Relaxed crystal structures

Ca2PdIn (Fm-3m), relaxed in r2SCAN:
{"group": "Fm-3m", "cell": {"a": 7.356}, "sites": [["Ca", "8c", 0.25, 0.25, 0.25], ["Pd", "4b", 0.5, 0.5, 0.5], ["In", "4a", 0, 0, 0]]}

Ca2PdIn (P4/mmm), relaxed in r2SCAN:
{"group": "P4/mmm", "cell": {"a": 3.578, "c": 7.75}, "sites": [["Ca", "2h", 0.5, 0.5, 0.2216], ["Pd", "1a", 0, 0, 0], ["In", "1b", 0, 0, 0.5]]}

Ca2AuIn (Fm-3m), relaxed in PBE:
{"group": "Fm-3m", "cell": {"a": 7.5}, "sites": [["Ca", "8c", 0.25, 0.25, 0.25], ["Au", "4b", 0.5, 0.5, 0.5], ["In", "4a", 0, 0, 0]]}

Ca2PdIn (Fm-3m), relaxed in PBE:
{"group": "Fm-3m", "cell": {"a": 7.41}, "sites": [["Ca", "8c", 0.25, 0.25, 0.25], ["Pd", "4b", 0.5, 0.5, 0.5], ["In", "4a", 0, 0, 0]]}

Ca2CdIn (Fm-3m), relaxed in r2SCAN:
{"group": "Fm-3m", "cell": {"a": 7.654}, "sites": [["Ca", "8c", 0.25, 0.25, 0.25], ["Cd", "4b", 0.5, 0.5, 0.5], ["In", "4a", 0, 0, 0]]}

Ca2AuIn (P4/mmm), relaxed in PBE:
{"group": "P4/mmm", "cell": {"a": 3.649, "c": 7.975}, "sites": [["Ca", "2h", 0.5, 0.5, 0.2262], ["Au", "1a", 0, 0, 0], ["In", "1b", 0, 0, 0.5]]}
